Relaxed structures: P63/mmc Mg(0001) on R-3c LaAlO3(10-14)

10 cells of Mg(0001) on 2 of LaAlO3(10-14), with [1-100] along [1-210]; the film is strained by −1.7% and −3.8% in the plane and +1.3% along its normal. The learned potential PET-MAD placed the film on the substrate, for up to three pairs of terminations. DFT then relaxed up to 6 Å on each side of the interface, with the rest of the substrate held and the rest of the film rigid, and the same atoms of each slab alone.

The interface (Al28La28Mg50O84), relaxed in r2SCAN+rVV10:
190
Lattice="5.3496 0 0 0 15.1165 0 0 0 44.8" pbc="T T F"
O 4.331 3.742 7.179
O 4.316 7.544 7.223
O 4.331 11.3 7.179
O 4.316 15.102 7.223
O 2.484 1.871 8.087
O 2.603 5.635 8.147
La 5.268 5.641 8.144
O 2.484 9.429 8.087
O 2.603 13.194 8.147
La 5.268 13.2 8.144
La 5.292 1.87 8.18
La 5.292 9.429 8.18
Al 2.841 3.738 8.269
Al 2.821 7.549 8.291
Al 2.841 11.296 8.269
Al 2.821 15.107 8.291
O 1.307 3.794 9.445
O 1.249 7.492 9.368
O 1.307 11.352 9.445
O 1.249 15.05 9.368
O 3.935 3.668 9.695
O 3.935 11.227 9.695
O 3.873 0.053 9.762
O 3.873 7.611 9.762
O 0.126 1.863 10.905
La 2.646 1.879 10.93
Al 5.344 3.751 10.886
La 2.647 5.626 10.883
O 5.26 5.645 10.866
Al 0.007 7.535 10.884
O 0.126 9.421 10.905
La 2.646 9.438 10.93
Al 5.344 11.309 10.886
La 2.647 13.185 10.883
O 5.26 13.204 10.866
Al 0.007 15.094 10.884
O 1.434 7.44 12.126
O 1.434 14.999 12.126
O 4.011 3.67 12.24
O 1.331 3.849 12.229
O 4.011 11.229 12.24
O 1.331 11.407 12.229
O 4.123 0.06 12.347
O 4.123 7.618 12.347
La 0 1.868 13.56
O 2.524 1.868 13.56
Al 2.675 3.758 13.56
La 0 5.647 13.56
O 2.825 5.647 13.56
Al 2.675 7.537 13.56
La 0 9.426 13.56
O 2.524 9.426 13.56
Al 2.675 11.316 13.56
La 0 13.205 13.56
O 2.825 13.205 13.56
Al 2.675 15.095 13.56
O 4.087 3.655 14.82
O 1.262 7.434 14.82
O 4.087 11.213 14.82
O 1.262 14.992 14.82
O 3.937 0.088 14.97
O 1.413 3.868 14.97
O 3.937 7.647 14.97
O 1.413 11.426 14.97
O 0.15 1.875 16.23
La 2.675 1.875 16.23
Al 0 3.765 16.23
La 2.675 5.654 16.23
O 5.199 5.654 16.23
Al 0 7.544 16.23
O 0.15 9.434 16.23
La 2.675 9.434 16.23
Al 0 11.323 16.23
La 2.675 13.213 16.23
O 5.199 13.213 16.23
Al 0 15.102 16.23
O 3.937 3.662 17.49
O 1.413 7.441 17.49
O 3.937 11.22 17.49
O 1.413 14.999 17.49
O 4.087 0.096 17.64
O 1.262 3.875 17.64
O 4.087 7.654 17.64
O 1.262 11.433 17.64
La 0 1.882 18.9
O 2.524 1.882 18.9
Al 2.675 3.772 18.9
La 0 5.662 18.9
O 2.825 5.662 18.9
Al 2.675 7.551 18.9
La 0 9.441 18.9
O 2.524 9.441 18.9
Al 2.675 11.33 18.9
La 0 13.22 18.9
O 2.825 13.22 18.9
Al 2.675 15.109 18.9
O 4.156 3.678 20.095
O 4.088 11.235 20.148
O 1.288 7.479 20.197
O 1.3 15.019 20.207
O 3.968 0.092 20.28
O 3.953 7.648 20.295
O 1.423 11.421 20.312
O 1.464 3.858 20.386
La 2.666 9.435 21.543
Al 0.003 11.342 21.544
O 5.24 13.219 21.528
O 0.129 1.882 21.618
La 2.663 1.863 21.565
Al 5.335 3.782 21.593
La 2.66 5.699 21.595
O 5.258 5.673 21.575
Al 5.341 7.549 21.583
O 0.117 9.454 21.555
La 2.675 13.248 21.56
Al 5.34 15.115 21.582
O 3.809 3.731 22.653
O 3.954 11.284 22.803
O 4.023 0.013 22.912
O 1.341 7.539 22.939
O 4.041 7.648 22.941
O 1.26 11.422 22.992
O 1.338 14.97 22.95
O 1.131 3.873 23.188
O 2.542 1.873 24.131
Al 2.749 3.775 24.126
O 2.724 5.703 24.181
Al 2.722 7.582 24.242
La 0.009 9.46 24.179
O 2.55 9.486 24.196
Al 2.723 11.333 24.151
La 0 13.235 24.213
La 5.333 1.854 24.347
O 2.73 13.186 24.296
Al 2.74 15.111 24.253
La 5.308 5.706 24.376
O 4.149 3.73 25.256
O 4.004 11.239 25.538
O 3.977 7.834 25.636
O 4.088 15.079 25.551
Mg 2.887 9.653 26.441
Mg 2.866 12.863 26.528
Mg 0.216 11.323 27.046
Mg 3.477 3.768 27.144
Mg 0.401 14.54 27.141
Mg 3.194 0.758 27.182
Mg 3.193 6.751 27.186
Mg 0.392 8.111 27.152
Mg 0.77 2.329 27.632
Mg 0.741 5.225 27.62
Mg 2.32 11.32 29.602
Mg 4.979 9.806 29.702
Mg 4.977 12.844 29.686
Mg 2.336 8.302 29.764
Mg 2.333 14.336 29.771
Mg 5.038 0.717 29.908
Mg 5.03 6.811 29.919
Mg 2.444 2.254 29.962
Mg 5.069 3.767 30.01
Mg 2.428 5.267 29.958
Mg 3.301 0.741 32.464
Mg 0.626 2.253 32.464
Mg 3.301 3.764 32.464
Mg 0.626 5.276 32.464
Mg 3.301 6.788 32.464
Mg 0.626 8.299 32.464
Mg 3.301 9.811 32.464
Mg 0.626 11.322 32.464
Mg 3.301 12.834 32.464
Mg 0.626 14.346 32.464
Mg 5.055 0.736 35.09
Mg 2.38 2.248 35.09
Mg 5.055 3.759 35.09
Mg 2.38 5.271 35.09
Mg 5.055 6.782 35.09
Mg 2.38 8.294 35.09
Mg 5.055 9.806 35.09
Mg 2.38 11.317 35.09
Mg 5.055 12.829 35.09
Mg 2.38 14.341 35.09
Mg 3.301 0.743 37.739
Mg 0.626 2.254 37.739
Mg 3.301 3.766 37.739
Mg 0.626 5.278 37.739
Mg 3.301 6.789 37.739
Mg 0.626 8.301 37.739
Mg 3.301 9.813 37.739
Mg 0.626 11.324 37.739
Mg 3.301 12.836 37.739
Mg 0.626 14.348 37.739

The strained slab of P63/mmc Mg(0001) alone (Mg50), relaxed in r2SCAN+rVV10:
50
Lattice="5.3496 0 0 0 15.1165 0 0 0 24" pbc="T T F"
Mg 3.344 0.745 6.734
Mg 0.671 2.257 6.731
Mg 3.346 3.769 6.739
Mg 0.672 5.281 6.734
Mg 3.346 6.791 6.738
Mg 0.668 8.305 6.728
Mg 3.341 9.815 6.732
Mg 0.666 11.327 6.731
Mg 3.341 12.838 6.734
Mg 0.667 14.35 6.726
Mg 5.092 0.747 9.38
Mg 2.418 2.258 9.384
Mg 5.093 3.77 9.382
Mg 2.418 5.281 9.389
Mg 5.093 6.793 9.381
Mg 2.415 8.304 9.379
Mg 5.092 9.817 9.381
Mg 2.417 11.328 9.38
Mg 5.091 12.841 9.382
Mg 2.415 14.352 9.377
Mg 3.343 0.745 12
Mg 0.668 2.256 12
Mg 3.343 3.768 12
Mg 0.668 5.28 12
Mg 3.343 6.791 12
Mg 0.668 8.303 12
Mg 3.343 9.815 12
Mg 0.668 11.326 12
Mg 3.343 12.838 12
Mg 0.668 14.35 12
Mg 5.097 0.74 14.625
Mg 2.422 2.251 14.625
Mg 5.097 3.763 14.625
Mg 2.422 5.274 14.625
Mg 5.097 6.786 14.625
Mg 2.422 8.298 14.625
Mg 5.097 9.809 14.625
Mg 2.422 11.321 14.625
Mg 5.097 12.833 14.625
Mg 2.422 14.344 14.625
Mg 3.343 0.746 17.274
Mg 0.668 2.258 17.274
Mg 3.343 3.77 17.274
Mg 0.668 5.281 17.274
Mg 3.343 6.793 17.274
Mg 0.668 8.305 17.274
Mg 3.343 9.816 17.274
Mg 0.668 11.328 17.274
Mg 3.343 12.84 17.274
Mg 0.668 14.351 17.274

The interface (Al28La28Mg50O84), relaxed in r2SCAN+rVV10:
190
Lattice="5.3496 0 0 0 15.1165 0 0 0 44.8" pbc="T T F"
O 1.676 3.75 7.063
O 3.669 7.53 7.066
O 1.676 11.308 7.063
O 3.669 15.088 7.066
O 0.037 1.844 8.037
La 2.666 1.843 8.013
La 2.683 5.625 8.013
O 5.315 5.625 8.035
O 0.037 9.402 8.037
La 2.666 9.402 8.013
La 2.683 13.183 8.013
O 5.315 13.184 8.035
Al 0.211 3.741 8.154
Al 5.137 7.52 8.155
Al 0.211 11.3 8.154
Al 5.137 15.078 8.155
O 3.907 3.704 9.164
O 1.441 7.483 9.169
O 3.907 11.263 9.164
O 1.441 15.041 9.169
O 4.159 0.001 9.665
O 1.188 3.781 9.663
O 4.159 7.56 9.665
O 1.188 11.339 9.663
O 2.598 1.855 10.741
Al 2.676 3.744 10.746
O 2.753 5.633 10.742
Al 2.672 7.523 10.748
O 2.598 9.413 10.741
Al 2.676 11.302 10.746
O 2.753 13.191 10.742
Al 2.672 15.082 10.748
La 0.007 1.851 10.768
La 5.341 5.63 10.768
La 0.007 9.409 10.768
La 5.341 13.188 10.768
O 4.128 3.674 11.96
O 1.222 7.453 11.962
O 4.128 11.232 11.96
O 1.222 15.011 11.962
O 3.88 0.045 12.228
O 1.469 3.824 12.229
O 3.88 7.603 12.228
O 1.469 11.382 12.229
O 0.15 1.861 13.422
La 2.675 1.861 13.422
Al 0 3.75 13.422
La 2.675 5.64 13.422
O 5.199 5.64 13.422
Al 0 7.529 13.422
O 0.15 9.419 13.422
La 2.675 9.419 13.422
Al 0 11.309 13.422
La 2.675 13.198 13.422
O 5.199 13.198 13.422
Al 0 15.088 13.422
O 3.937 3.647 14.682
O 1.413 7.427 14.682
O 3.937 11.206 14.682
O 1.413 14.985 14.682
O 4.087 0.081 14.832
O 1.262 3.861 14.832
O 4.087 7.64 14.832
O 1.262 11.419 14.832
La 0 1.868 16.092
O 2.524 1.868 16.092
Al 2.675 3.758 16.092
La 0 5.647 16.092
O 2.825 5.647 16.092
Al 2.675 7.537 16.092
La 0 9.426 16.092
O 2.524 9.426 16.092
Al 2.675 11.316 16.092
La 0 13.205 16.092
O 2.825 13.205 16.092
Al 2.675 15.095 16.092
O 4.087 3.655 17.352
O 1.262 7.434 17.352
O 4.087 11.213 17.352
O 1.262 14.992 17.352
O 3.937 0.088 17.502
O 1.413 3.868 17.502
O 3.937 7.647 17.502
O 1.413 11.426 17.502
O 0.15 1.875 18.762
La 2.675 1.875 18.762
Al 0 3.765 18.762
La 2.675 5.654 18.762
O 5.199 5.654 18.762
Al 0 7.544 18.762
O 0.15 9.434 18.762
La 2.675 9.434 18.762
Al 0 11.323 18.762
La 2.675 13.213 18.762
O 5.199 13.213 18.762
Al 0 15.102 18.762
O 3.908 3.689 19.998
O 1.462 7.463 19.968
O 3.877 11.245 19.961
O 1.465 15.031 19.964
O 4.129 0.07 20.238
O 1.23 3.845 20.226
O 4.126 7.619 20.236
O 1.214 11.401 20.244
O 2.593 1.888 21.449
La 5.342 1.9 21.438
Al 2.676 3.773 21.439
O 2.759 5.66 21.447
La 5.331 5.658 21.432
Al 2.66 7.557 21.441
La 0.008 9.44 21.427
La 5.344 13.236 21.429
Al 2.659 15.104 21.441
O 2.583 9.441 21.456
Al 2.687 11.331 21.45
O 2.749 13.222 21.452
O 4.184 11.293 22.536
O 1.179 15.1 22.549
O 1.181 7.478 22.552
O 4.087 3.736 22.651
O 3.852 0.028 23.017
O 1.438 3.817 22.987
O 3.854 7.602 23.016
O 1.517 11.374 23.049
Al 0.122 0.004 24.037
O 5.348 1.895 24.038
O 5.255 5.666 24.049
Al 0.121 7.55 24.037
O 0.069 9.439 24.041
Al 5.24 11.335 24.006
O 5.33 13.238 24.044
La 2.655 1.908 24.115
Al 5.229 3.777 24.09
La 2.667 5.663 24.108
La 2.677 9.439 24.206
La 2.694 13.248 24.207
O 1.56 0.051 25.148
O 1.556 7.48 25.149
O 3.843 11.321 25.147
O 3.942 3.757 25.426
Mg 4.361 2.314 26.996
Mg 4.37 5.214 26.977
Mg 1.571 0.634 27.053
Mg 1.573 6.899 27.054
Mg 4.152 11.324 27.083
Mg 1.68 3.769 27.275
Mg 4.187 8.245 27.494
Mg 4.189 14.404 27.494
Mg 1.484 9.857 27.621
Mg 1.485 12.79 27.614
Mg 2.531 2.236 29.82
Mg 5.173 3.769 29.83
Mg 2.534 5.302 29.819
Mg 5.197 0.762 29.95
Mg 5.2 6.774 29.948
Mg 2.457 8.278 30.029
Mg 5.101 9.83 30.024
Mg 5.102 12.823 30.022
Mg 2.455 14.375 30.025
Mg 2.478 11.327 30.072
Mg 1.558 0.746 32.571
Mg 4.232 2.258 32.571
Mg 1.558 3.769 32.571
Mg 4.232 5.281 32.571
Mg 1.558 6.793 32.571
Mg 4.232 8.305 32.571
Mg 1.558 9.816 32.571
Mg 4.232 11.328 32.571
Mg 1.558 12.839 32.571
Mg 4.232 14.351 32.571
Mg 5.153 0.741 35.196
Mg 2.478 2.253 35.196
Mg 5.153 3.764 35.196
Mg 2.478 5.276 35.196
Mg 5.153 6.788 35.196
Mg 2.478 8.299 35.196
Mg 5.153 9.811 35.196
Mg 2.478 11.323 35.196
Mg 5.153 12.834 35.196
Mg 2.478 14.346 35.196
Mg 1.558 0.748 37.845
Mg 4.232 2.26 37.845
Mg 1.558 3.771 37.845
Mg 4.232 5.283 37.845
Mg 1.558 6.795 37.845
Mg 4.232 8.306 37.845
Mg 1.558 9.818 37.845
Mg 4.232 11.329 37.845
Mg 1.558 12.841 37.845
Mg 4.232 14.353 37.845

The interface (Al28La28Mg50O84), relaxed in r2SCAN+rVV10:
190
Lattice="5.3496 0 0 0 15.1165 0 0 0 44.8" pbc="T T F"
O 1.693 7.523 7.248
O 1.693 15.081 7.248
O 3.652 3.746 7.25
O 3.652 11.305 7.25
O 0.055 1.879 8.211
La 2.665 1.887 8.215
La 2.684 5.663 8.214
O 5.296 5.656 8.213
O 0.055 9.438 8.211
La 2.665 9.445 8.215
La 2.684 13.222 8.214
O 5.296 13.215 8.213
Al 5.129 3.759 8.335
Al 0.22 7.539 8.335
Al 5.129 11.318 8.335
Al 0.22 15.097 8.335
O 3.93 0.034 9.392
O 1.417 3.813 9.397
O 3.93 7.592 9.392
O 1.417 11.371 9.397
O 4.14 3.696 9.824
O 1.208 7.476 9.823
O 4.14 11.254 9.824
O 1.208 15.035 9.823
O 2.571 1.865 10.941
Al 2.689 3.753 10.947
O 2.78 5.645 10.94
Al 2.66 7.532 10.946
O 2.571 9.423 10.941
Al 2.689 11.311 10.947
O 2.78 13.204 10.94
Al 2.66 15.09 10.946
La 0.002 1.863 10.963
La 5.347 5.641 10.964
La 0.002 9.421 10.963
La 5.347 13.2 10.964
O 4.055 0.058 12.236
O 1.296 3.838 12.239
O 4.055 7.617 12.236
O 1.296 11.396 12.239
O 3.959 3.661 12.346
O 1.392 7.439 12.348
O 3.959 11.219 12.346
O 1.392 14.997 12.348
O 0.15 1.861 13.621
La 2.675 1.861 13.621
Al 0 3.75 13.621
La 2.675 5.64 13.621
O 5.199 5.64 13.621
Al 0 7.529 13.621
O 0.15 9.419 13.621
La 2.675 9.419 13.621
Al 0 11.309 13.621
La 2.675 13.198 13.621
O 5.199 13.198 13.621
Al 0 15.088 13.621
O 3.937 3.647 14.881
O 1.413 7.427 14.881
O 3.937 11.206 14.881
O 1.413 14.985 14.881
O 4.087 0.081 15.031
O 1.262 3.861 15.031
O 4.087 7.64 15.031
O 1.262 11.419 15.031
La 0 1.868 16.291
O 2.524 1.868 16.291
Al 2.675 3.758 16.291
La 0 5.647 16.291
O 2.825 5.647 16.291
Al 2.675 7.537 16.291
La 0 9.426 16.291
O 2.524 9.426 16.291
Al 2.675 11.316 16.291
La 0 13.205 16.291
O 2.825 13.205 16.291
Al 2.675 15.095 16.291
O 4.087 3.655 17.551
O 1.262 7.434 17.551
O 4.087 11.213 17.551
O 1.262 14.992 17.551
O 3.937 0.088 17.701
O 1.413 3.868 17.701
O 3.937 7.647 17.701
O 1.413 11.426 17.701
O 0.15 1.875 18.961
La 2.675 1.875 18.961
Al 0 3.765 18.961
La 2.675 5.654 18.961
O 5.199 5.654 18.961
Al 0 7.544 18.961
O 0.15 9.434 18.961
La 2.675 9.434 18.961
Al 0 11.323 18.961
La 2.675 13.213 18.961
O 5.199 13.213 18.961
Al 0 15.102 18.961
O 4.026 0.079 20.301
O 4.003 3.672 20.307
O 1.324 3.858 20.319
O 1.338 7.452 20.31
O 4.019 7.649 20.295
O 3.992 11.226 20.271
O 1.306 11.419 20.31
O 1.345 15.011 20.301
O 2.792 5.66 21.643
Al 2.697 7.541 21.631
La 0 9.42 21.601
O 2.557 9.438 21.604
Al 2.659 11.324 21.603
O 2.787 13.205 21.595
La 5.347 13.236 21.608
Al 2.697 15.104 21.631
La 0.008 1.897 21.668
O 2.568 1.867 21.651
Al 2.665 3.765 21.652
La 0.013 5.634 21.67
O 4.063 0.008 22.893
O 1.322 3.832 22.934
O 4.069 7.641 22.886
O 1.333 11.387 22.925
O 3.986 11.266 22.998
O 3.985 3.705 23.083
O 1.411 7.528 23.093
O 1.397 14.984 23.073
O 0.115 1.847 24.215
O 5.315 5.675 24.223
Al 0.055 11.323 24.214
La 2.713 1.883 24.34
La 2.73 5.628 24.338
Al 5.265 7.552 24.273
O 0.033 9.45 24.303
La 2.678 9.436 24.251
La 2.686 13.192 24.259
O 5.256 13.188 24.311
Al 5.268 15.095 24.277
Al 0.142 3.764 24.369
O 3.888 7.612 25.536
O 3.881 15.102 25.53
O 1.562 3.793 25.6
O 1.235 11.351 25.64
Mg 0.006 9.772 26.562
Mg 0.004 12.883 26.571
Mg 4.887 0.848 27.085
Mg 4.879 6.702 27.084
Mg 2.386 8.032 27.123
Mg 2.692 11.324 27.082
Mg 2.385 14.636 27.112
Mg 4.598 3.772 27.325
Mg 1.964 2.423 27.379
Mg 1.963 5.135 27.369
Mg 0.413 11.331 29.592
Mg 3.103 12.874 29.648
Mg 0.394 8.305 29.656
Mg 3.101 9.791 29.664
Mg 0.396 14.358 29.66
Mg 3.068 0.779 29.787
Mg 0.34 2.26 29.832
Mg 0.343 5.283 29.828
Mg 3.069 6.767 29.789
Mg 3.003 3.774 29.907
Mg 4.79 0.75 32.358
Mg 2.115 2.261 32.358
Mg 4.79 3.773 32.358
Mg 2.115 5.285 32.358
Mg 4.79 6.796 32.358
Mg 2.115 8.308 32.358
Mg 4.79 9.819 32.358
Mg 2.115 11.331 32.358
Mg 4.79 12.843 32.358
Mg 2.115 14.354 32.358
Mg 3.036 0.744 34.983
Mg 0.361 2.256 34.983
Mg 3.036 3.768 34.983
Mg 0.361 5.279 34.983
Mg 3.036 6.791 34.983
Mg 0.361 8.303 34.983
Mg 3.036 9.814 34.983
Mg 0.361 11.326 34.983
Mg 3.036 12.838 34.983
Mg 0.361 14.349 34.983
Mg 4.79 0.751 37.632
Mg 2.115 2.263 37.632
Mg 4.79 3.775 37.632
Mg 2.115 5.286 37.632
Mg 4.79 6.798 37.632
Mg 2.115 8.309 37.632
Mg 4.79 9.821 37.632
Mg 2.115 11.333 37.632
Mg 4.79 12.845 37.632
Mg 2.115 14.356 37.632
